Relaxed surfaces of Ba7Sn3O2 (Cmmm)

Miller indices refer to the conventional cell with roughly a = 5.6 Å, b = 27.5 Å, c = 5.4 Å. A slab's termination, or an adsorbate's site, needn't be the most stable one. Unless it was free, the lattice is the bulk crystal's, which may come from another functional.

A (010) slab (14 Ba, 4 O and 6 Sn atoms), relaxed in r2SCAN with the first 4 atoms held:
24
Lattice="5.5263 0 0 0 10.6701 0 0 0 26.9369" pbc="T T F"
Ba 0 0 13.468
Sn 2.763 2.668 13.468
Ba 0 5.335 13.468
Sn 2.763 8.003 13.468
Ba 0 0 7.896
Ba 0 5.335 7.896
Sn 2.763 2.668 8.373
Sn 2.763 8.003 8.373
O 0 0 10.642
O 0 5.335 10.642
Ba 2.763 0 10.749
Ba 0 2.668 10.718
Ba 2.763 5.335 10.749
Ba 0 8.003 10.718
Ba 2.763 0 16.188
Ba 0 2.668 16.219
Ba 2.763 5.335 16.188
Ba 0 8.003 16.219
O 0 0 16.295
O 0 5.335 16.295
Sn 2.763 2.668 18.564
Sn 2.763 8.003 18.564
Ba 0 0 19.041
Ba 0 5.335 19.041

A (110) slab (28 Ba, 8 O and 12 Sn atoms, net moment 0.5 μB), relaxed in r2SCAN with the first 18 atoms held:
48
Lattice="10.6701 0 0 -5.335 13.9198 0 0 0 26.6327" pbc="T T F"
Sn 2.668 4.654 11.662
Sn 8.003 4.654 11.662
Ba 0 7.365 12.211
Ba 5.335 7.365 12.211
O 0 10.103 12.766
O 5.335 10.103 12.766
Ba -2.668 10.161 12.777
Ba 2.668 10.161 12.777
Ba 0 12.823 13.316
Ba 5.335 12.823 13.316
O 0 1.622 13.867
Ba 2.668 1.565 13.856
O 5.335 1.622 13.867
Ba 8.003 1.565 13.856
Ba 0 4.361 14.422
Ba 5.335 4.361 14.422
Sn -2.668 7.072 14.971
Sn 2.668 7.072 14.971
Ba -0.002 13.897 8.199
Ba 2.398 2.271 8.417
Ba 8.273 2.269 8.418
O 5.335 2.356 8.593
O 0 2.908 8.671
Ba 5.335 5.236 9.007
Ba 0 5.438 8.98
Sn -2.699 7.535 9.918
Sn 2.698 7.533 9.923
Ba 5.335 10.61 9.931
Ba -0.003 10.329 10.049
Sn -2.58 13.212 10.624
Sn 2.578 13.211 10.62
Ba 0 2.083 11.159
Ba 5.333 2.191 11.194
Ba 5.333 9.535 15.439
Ba 0 9.643 15.474
Sn -2.757 12.434 16.012
Sn 2.755 12.433 16.009
Ba -0.003 1.396 16.583
Ba 5.335 1.116 16.701
Sn 2.698 4.193 16.71
Sn 7.971 4.191 16.715
Ba 5.335 6.489 17.626
Ba 0 6.288 17.653
O 0 8.818 17.962
O 5.335 9.37 18.04
Ba -2.397 9.456 18.214
Ba 2.398 9.455 18.216
Ba 5.333 11.748 18.434
